Relaxed surfaces of BLi2 (R3m)

Miller indices refer to the conventional cell with roughly a = 3.0 Å, c = 31.1 Å. A slab's termination, or an adsorbate's site, needn't be the most stable one. Unless it was free, the lattice is the bulk crystal's, which may come from another functional.

A (0001) slab (2 B and 4 Li atoms), relaxed in r2SCAN+rVV10 with the first 2 atoms held:
6
Lattice="3.0247 0 0 -1.5123 2.6195 0 0 0 22.2539" pbc="T T F"
Li 0 1.746 9.531
Li 0 0 12.316
Li 0 0 7.1
B 1.512 0.873 13.774
B 0 1.746 13.772
Li 0 0 15.114
